Relaxed structures from a DFT study of Ti on Ge's site at the coherent twin boundary on (111) in Ge (Fd-3m)

They can include metastable forms, forms that only their symmetry keeps from distorting, and reference structures, such as a clean host or a free molecule. Many lattices were held, and may come from another functional. Learned potentials proposed many of the starting structures, and made any amorphous part.

A periodic cell with the fault and a point defect at one site (239 Ge and 1 Ti atoms), relaxed in r2SCAN:
240
Lattice="12.0491 -6.9566 0 0 13.9131 0 0 0 32.8123" pbc="T T T"
Ge 8.032 -0.001 2.443
Ge 6.021 3.476 2.447
Ge 10.024 3.457 2.45
Ge -0.001 6.959 2.447
Ge 4.016 6.956 2.443
Ge 8.007 6.951 2.45
Ge 6.027 10.431 2.447
Ge 10.033 -3.456 2.451
Ge 4.039 -0.006 2.451
Ge 2.015 3.499 2.451
Ti 12.047 6.953 2.454
Ge 2.024 10.414 2.45
Ge 8.035 -4.64 3.267
Ge 6.04 -1.167 3.269
Ge 10.036 -1.143 3.269
Ge 4.014 2.317 3.267
Ge 8.019 2.306 3.27
Ge -0.001 2.375 3.288
Ge 2.011 5.813 3.269
Ge 6.008 5.79 3.27
Ge 9.987 5.764 3.288
Ge 0 9.276 3.267
Ge 4.029 9.262 3.269
Ge 2.059 12.722 3.288
Ge 8.032 -4.638 5.723
Ge 2.026 -1.17 5.741
Ge 6.027 -1.161 5.726
Ge 10.04 -1.157 5.726
Ge 0 2.339 5.74
Ge 4.017 2.319 5.724
Ge 8.031 2.317 5.726
Ge 2.009 5.8 5.725
Ge 6.022 5.796 5.726
Ge 10.023 5.787 5.741
Ge -0.001 9.276 5.723
Ge 4.017 9.273 5.726
Ge 10.042 -5.796 6.544
Ge 8.035 -2.319 6.548
Ge 2.009 1.16 6.544
Ge 6.024 1.158 6.548
Ge 10.041 1.161 6.548
Ge 4.015 4.638 6.548
Ge 2.008 8.118 6.548
Ge 6.026 8.115 6.548
Ge 0.001 11.595 6.545
Ge 4.03 -2.327 6.564
Ge 8.02 4.63 6.564
Ge 0.001 4.654 6.564
Ge 10.042 -5.796 9.023
Ge 4.023 -2.32 9.039
Ge 8.035 -2.318 9.027
Ge 2.01 1.161 9.023
Ge 6.026 1.159 9.027
Ge 10.042 1.161 9.027
Ge 0.001 4.645 9.039
Ge 4.016 4.639 9.027
Ge 8.028 4.636 9.039
Ge 2.009 8.118 9.027
Ge 6.025 8.117 9.027
Ge 0.001 11.596 9.023
Ge 8.034 -4.638 9.848
Ge 2.009 -1.158 9.847
Ge 0 2.32 9.847
Ge 4.016 2.319 9.847
Ge 10.04 5.798 9.847
Ge 0 9.278 9.848
Ge 6.028 -1.158 9.853
Ge 10.038 -1.157 9.853
Ge 8.032 2.316 9.853
Ge 2.011 5.801 9.853
Ge 6.021 5.799 9.853
Ge 4.017 9.273 9.853
Ge 8.035 -4.636 12.303
Ge 2.01 -1.157 12.303
Ge 6.028 -1.157 12.307
Ge 10.041 -1.157 12.307
Ge 0.002 2.321 12.303
Ge 4.018 2.321 12.303
Ge 8.035 2.319 12.307
Ge 2.012 5.8 12.307
Ge 6.025 5.8 12.308
Ge 10.043 5.799 12.303
Ge 0.002 9.278 12.303
Ge 4.018 9.276 12.307
Ge 6.026 -3.477 13.121
Ge 10.042 -3.478 13.122
Ge 0.001 0.002 13.12
Ge 4.017 0.002 13.122
Ge 8.034 0.001 13.127
Ge 2.009 3.479 13.122
Ge 6.025 3.479 13.121
Ge 10.042 3.48 13.122
Ge 0.001 6.959 13.121
Ge 4.017 6.958 13.127
Ge 8.034 6.958 13.122
Ge 2.009 10.437 13.122
Ge 6.027 -3.477 15.579
Ge 10.043 -3.477 15.579
Ge 0.002 0.002 15.578
Ge 4.018 0.002 15.579
Ge 8.035 0.002 15.583
Ge 2.01 3.48 15.579
Ge 6.026 3.48 15.579
Ge 10.043 3.48 15.579
Ge 0.002 6.959 15.579
Ge 4.018 6.958 15.583
Ge 8.035 6.958 15.58
Ge 2.01 10.437 15.579
Ge 10.042 -5.796 16.397
Ge 4.018 -2.317 16.397
Ge 8.034 -2.318 16.398
Ge 2.009 1.161 16.397
Ge 6.025 1.161 16.398
Ge 10.043 1.161 16.398
Ge 0.001 4.639 16.397
Ge 4.017 4.638 16.398
Ge 8.034 4.639 16.397
Ge 2.009 8.118 16.398
Ge 6.026 8.118 16.398
Ge 0.001 11.596 16.397
Ge 10.042 -5.796 18.855
Ge 4.018 -2.318 18.855
Ge 8.034 -2.318 18.855
Ge 2.01 1.161 18.855
Ge 6.026 1.161 18.855
Ge 10.043 1.161 18.855
Ge 0.001 4.639 18.854
Ge 4.018 4.638 18.855
Ge 8.034 4.639 18.855
Ge 2.009 8.118 18.855
Ge 6.026 8.117 18.855
Ge 0.001 11.596 18.855
Ge 8.034 -4.637 19.673
Ge 2.009 -1.158 19.672
Ge 6.025 -1.158 19.671
Ge 10.041 -1.159 19.671
Ge 0.001 2.32 19.671
Ge 4.017 2.319 19.673
Ge 8.034 2.32 19.671
Ge 2.009 5.798 19.671
Ge 6.025 5.798 19.672
Ge 10.042 5.798 19.672
Ge 0.001 9.277 19.672
Ge 4.017 9.276 19.671
Ge 8.034 -4.636 22.128
Ge 2.01 -1.158 22.126
Ge 6.026 -1.157 22.126
Ge 10.042 -1.158 22.126
Ge 0.002 2.321 22.126
Ge 4.019 2.32 22.127
Ge 8.035 2.32 22.126
Ge 2.011 5.798 22.126
Ge 6.026 5.799 22.126
Ge 10.042 5.798 22.127
Ge 0.002 9.277 22.127
Ge 4.017 9.276 22.126
Ge 6.024 -3.477 22.946
Ge 10.042 -3.477 22.948
Ge 0.001 0.001 22.947
Ge 4.018 0.001 22.948
Ge 8.034 0.001 22.948
Ge 2.009 3.479 22.948
Ge 6.027 3.48 22.946
Ge 10.042 3.479 22.948
Ge 0.001 6.956 22.945
Ge 4.017 6.957 22.949
Ge 8.033 6.957 22.949
Ge 2.009 10.436 22.948
Ge 6.022 -3.476 25.423
Ge 10.041 -3.477 25.426
Ge 0 0 25.426
Ge 4.018 0 25.426
Ge 8.033 0.001 25.427
Ge 2.009 3.479 25.426
Ge 6.028 3.48 25.423
Ge 10.041 3.478 25.426
Ge 0 6.953 25.422
Ge 4.017 6.957 25.427
Ge 8.032 6.957 25.427
Ge 2.009 10.434 25.426
Ge 8.03 -4.635 26.241
Ge 2.01 -1.159 26.247
Ge 6.026 -1.158 26.249
Ge 10.042 -1.159 26.248
Ge 0.001 2.32 26.247
Ge 4.021 2.322 26.241
Ge 8.034 2.32 26.249
Ge 2.009 5.798 26.248
Ge 6.026 5.798 26.249
Ge 10.042 5.798 26.247
Ge 0.001 9.272 26.241
Ge 4.017 9.276 26.248
Ge 2.009 -1.161 28.702
Ge 6.023 -1.16 28.705
Ge 10.039 -1.162 28.704
Ge -0.001 2.319 28.702
Ge 4.024 2.322 28.694
Ge 8.033 2.318 28.705
Ge 2.008 5.795 28.704
Ge 6.024 5.796 28.705
Ge 10.039 5.795 28.703
Ge -0.001 9.265 28.694
Ge 4.014 9.274 28.704
Ge 8.023 9.279 28.694
Ge 10.031 -5.792 29.504
Ge 4.016 -2.32 29.523
Ge 8.032 -2.319 29.522
Ge 2.018 1.164 29.504
Ge 6.026 1.159 29.522
Ge 10.041 1.157 29.521
Ge -0.001 4.638 29.523
Ge 4.017 4.638 29.522
Ge 8.032 4.637 29.523
Ge 2.008 8.114 29.522
Ge 6.023 8.116 29.521
Ge 0 11.582 29.503
Ge 8.032 -2.323 31.981
Ge 12.048 -2.321 31.982
Ge 2.014 1.162 31.958
Ge 6.021 1.157 31.982
Ge 10.039 1.158 31.981
Ge 4.014 4.634 31.982
Ge 8.031 4.636 31.982
Ge 12.048 4.626 31.958
Ge 2.006 8.115 31.981
Ge 6.024 8.113 31.981
Ge 10.031 8.119 31.958
Ge 4.015 11.592 31.982
Ge 12.048 6.954 32.743
Ge 10.041 -3.48 32.801
Ge 4.014 -0.002 32.801
Ge 8.032 -0.002 32.798
Ge 2.006 3.476 32.802
Ge 6.024 3.476 32.8
Ge 10.041 3.477 32.8
Ge -0.001 6.955 32.8
Ge 4.015 6.955 32.798
Ge 8.032 6.955 32.8
Ge 2.007 10.434 32.801
Ge 6.024 10.433 32.8

A periodic cell with the fault and a point defect at one site (239 Ge and 1 Ti atoms), relaxed in r2SCAN:
240
Lattice="12.0491 -6.9566 0 0 13.9131 0 0 0 32.8123" pbc="T T T"
Ge 6.024 -3.477 2.449
Ge 10.041 -3.479 2.449
Ge 2.009 3.477 2.45
Ge 6.025 3.479 2.45
Ge 10.042 3.479 2.45
Ge 0.001 6.956 2.45
Ge 8.034 6.957 2.45
Ge 2.007 10.435 2.449
Ge 0 0.001 2.512
Ge 4.015 0.001 2.45
Ge 8.033 0 2.452
Ge 4.017 6.957 2.452
Ge 8.033 -4.637 3.268
Ge 2.017 -1.164 3.292
Ge 6.024 -1.158 3.268
Ge 10.042 -1.16 3.268
Ge 0.001 2.33 3.292
Ge 4.018 2.32 3.268
Ge 8.035 2.321 3.268
Ge 2.009 5.796 3.269
Ge 6.027 5.798 3.268
Ge 10.033 5.793 3.293
Ge 0.001 9.275 3.268
Ge 4.016 9.277 3.268
Ge 8.032 -4.637 5.724
Ge 2.018 -1.166 5.743
Ge 6.025 -1.16 5.725
Ge 10.041 -1.158 5.725
Ge -0.001 2.331 5.743
Ge 4.017 2.319 5.724
Ge 8.031 2.318 5.725
Ge 2.008 5.798 5.725
Ge 6.023 5.796 5.725
Ge 10.03 5.791 5.743
Ge 0 9.275 5.724
Ge 4.017 9.275 5.725
Ge 10.04 -5.796 6.549
Ge 8.034 -2.318 6.547
Ge 2.01 1.161 6.548
Ge 6.025 1.159 6.547
Ge 10.041 1.161 6.547
Ge 4.016 4.638 6.547
Ge 2.01 8.117 6.547
Ge 6.025 8.116 6.547
Ge 0 11.593 6.548
Ge 4.026 -2.323 6.558
Ge 0.001 4.648 6.558
Ge 8.024 4.633 6.558
Ge 10.041 -5.796 9.027
Ge 4.02 -2.32 9.033
Ge 8.034 -2.318 9.026
Ge 2.01 1.16 9.027
Ge 6.025 1.16 9.026
Ge 10.041 1.16 9.026
Ge 0 4.642 9.034
Ge 4.017 4.639 9.026
Ge 8.03 4.636 9.033
Ge 2.009 8.117 9.026
Ge 6.025 8.116 9.026
Ge 0.001 11.594 9.027
Ge 8.032 -4.637 9.848
Ge 2.008 -1.16 9.848
Ge 0 2.319 9.848
Ge 4.017 2.319 9.848
Ge 10.04 5.797 9.848
Ge 0 9.275 9.848
Ge 6.026 -1.159 9.85
Ge 10.039 -1.158 9.85
Ge 8.032 2.317 9.85
Ge 2.009 5.799 9.85
Ge 6.022 5.798 9.85
Ge 4.016 9.273 9.85
Ge 8.033 -4.637 12.303
Ge 2.009 -1.159 12.303
Ge 6.026 -1.158 12.305
Ge 10.041 -1.158 12.305
Ge 0.001 2.32 12.303
Ge 4.017 2.32 12.303
Ge 8.034 2.319 12.305
Ge 2.01 5.798 12.305
Ge 6.025 5.799 12.305
Ge 10.042 5.798 12.303
Ge 0.001 9.276 12.303
Ge 4.017 9.275 12.305
Ge 6.024 -3.478 13.12
Ge 10.041 -3.478 13.121
Ge 0 0 13.121
Ge 4.016 0.001 13.121
Ge 8.033 0.001 13.124
Ge 2.008 3.478 13.121
Ge 6.025 3.479 13.12
Ge 10.041 3.479 13.121
Ge 0 6.957 13.12
Ge 4.016 6.957 13.123
Ge 8.033 6.957 13.12
Ge 2.008 10.435 13.121
Ge 6.025 -3.477 15.577
Ge 10.041 -3.478 15.578
Ge 0 0 15.578
Ge 4.017 0.001 15.578
Ge 8.033 0.001 15.58
Ge 2.009 3.479 15.578
Ge 6.025 3.479 15.577
Ge 10.042 3.479 15.578
Ge 0 6.956 15.578
Ge 4.017 6.957 15.58
Ge 8.034 6.957 15.578
Ge 2.009 10.435 15.578
Ge 10.041 -5.797 16.397
Ge 4.016 -2.318 16.396
Ge 8.032 -2.319 16.396
Ge 2.008 1.159 16.397
Ge 6.024 1.16 16.396
Ge 10.041 1.16 16.396
Ge 0 4.637 16.396
Ge 4.016 4.637 16.396
Ge 8.033 4.638 16.396
Ge 2.007 8.116 16.396
Ge 6.025 8.117 16.396
Ge 0 11.594 16.397
Ge 10.041 -5.797 18.854
Ge 4.016 -2.319 18.854
Ge 8.032 -2.319 18.853
Ge 2.009 1.159 18.854
Ge 6.025 1.16 18.853
Ge 10.042 1.159 18.853
Ge 0 4.637 18.854
Ge 4.017 4.637 18.853
Ge 8.034 4.638 18.854
Ge 2.008 8.116 18.853
Ge 6.025 8.117 18.853
Ge 0 11.594 18.854
Ge 8.032 -4.638 19.671
Ge 2.008 -1.16 19.672
Ge 6.024 -1.159 19.669
Ge 10.04 -1.16 19.67
Ge 0 2.318 19.672
Ge 4.016 2.319 19.672
Ge 8.033 2.318 19.669
Ge 2.008 5.796 19.67
Ge 6.024 5.798 19.669
Ge 10.041 5.797 19.672
Ge 0 9.275 19.672
Ge 4.015 9.275 19.669
Ge 8.033 -4.637 22.127
Ge 2.009 -1.159 22.127
Ge 6.025 -1.158 22.124
Ge 10.04 -1.161 22.124
Ge 0.001 2.318 22.127
Ge 4.018 2.319 22.127
Ge 8.035 2.318 22.124
Ge 2.01 5.796 22.124
Ge 6.026 5.799 22.124
Ge 10.042 5.797 22.127
Ge 0.001 9.274 22.127
Ge 4.015 9.275 22.124
Ge 6.021 -3.477 22.943
Ge 10.041 -3.479 22.948
Ge 4.016 0 22.948
Ge 8.033 -0.001 22.947
Ge 2.008 3.477 22.948
Ge 6.028 3.48 22.943
Ge 10.041 3.477 22.948
Ge 0 6.952 22.943
Ge 4.016 6.956 22.947
Ge 8.033 6.956 22.947
Ge 2.008 10.434 22.948
Ge 0 -0.001 22.95
Ge 6.019 -3.476 25.419
Ge 10.041 -3.479 25.426
Ge 0 -0.001 25.429
Ge 4.016 0 25.426
Ge 8.033 -0.001 25.426
Ge 2.009 3.477 25.426
Ge 6.031 3.481 25.419
Ge 10.042 3.477 25.426
Ge 0 6.949 25.419
Ge 4.016 6.956 25.426
Ge 8.033 6.956 25.425
Ge 2.008 10.434 25.426
Ge 8.027 -4.634 26.236
Ge 6.025 -1.159 26.248
Ge 10.041 -1.161 26.248
Ge 4.024 2.323 26.236
Ge 8.035 2.318 26.248
Ge 2.01 5.796 26.248
Ge 6.026 5.798 26.247
Ge 0.001 9.267 26.236
Ge 4.016 9.275 26.248
Ge 2.01 -1.16 26.251
Ge 0.001 2.319 26.25
Ge 10.042 5.797 26.25
Ge 8.019 -4.631 28.687
Ge 2.007 -1.16 28.707
Ge 6.023 -1.16 28.704
Ge 10.041 -1.161 28.704
Ge -0.001 2.318 28.706
Ge 4.028 2.325 28.687
Ge 8.033 2.319 28.704
Ge 2.008 5.795 28.704
Ge 6.025 5.797 28.703
Ge 10.04 5.796 28.706
Ge 0 9.26 28.688
Ge 4.015 9.275 28.704
Ge 10.023 -5.787 29.505
Ge 4.016 -2.319 29.524
Ge 8.032 -2.317 29.521
Ge 2.026 1.169 29.507
Ge 6.027 1.159 29.522
Ge 10.041 1.157 29.522
Ge 0.001 4.637 29.524
Ge 4.018 4.639 29.522
Ge 8.033 4.637 29.524
Ge 2.009 8.114 29.522
Ge 6.023 8.116 29.522
Ge 0 11.574 29.506
Ge 9.989 -5.767 31.96
Ge 4.013 -2.318 31.983
Ge 8.02 -2.306 31.981
Ge 10.038 1.143 31.982
Ge 2.058 1.189 31.961
Ge 6.041 1.164 31.981
Ge 0 4.635 31.983
Ge 4.029 4.649 31.981
Ge 8.034 4.638 31.983
Ge 2.013 8.099 31.981
Ge 6.009 8.122 31.981
Ge -0.001 11.536 31.961
Ti 12.046 -6.956 32.802
Ge 6.021 -3.476 32.802
Ge 10.024 -3.46 32.799
Ge 4.039 0.006 32.8
Ge 8.033 0 32.806
Ge 2.024 3.496 32.8
Ge 6.027 3.48 32.803
Ge 10.034 3.456 32.8
Ge 0.001 6.953 32.803
Ge 4.016 6.957 32.806
Ge 8.009 6.961 32.8
Ge 2.015 10.412 32.799
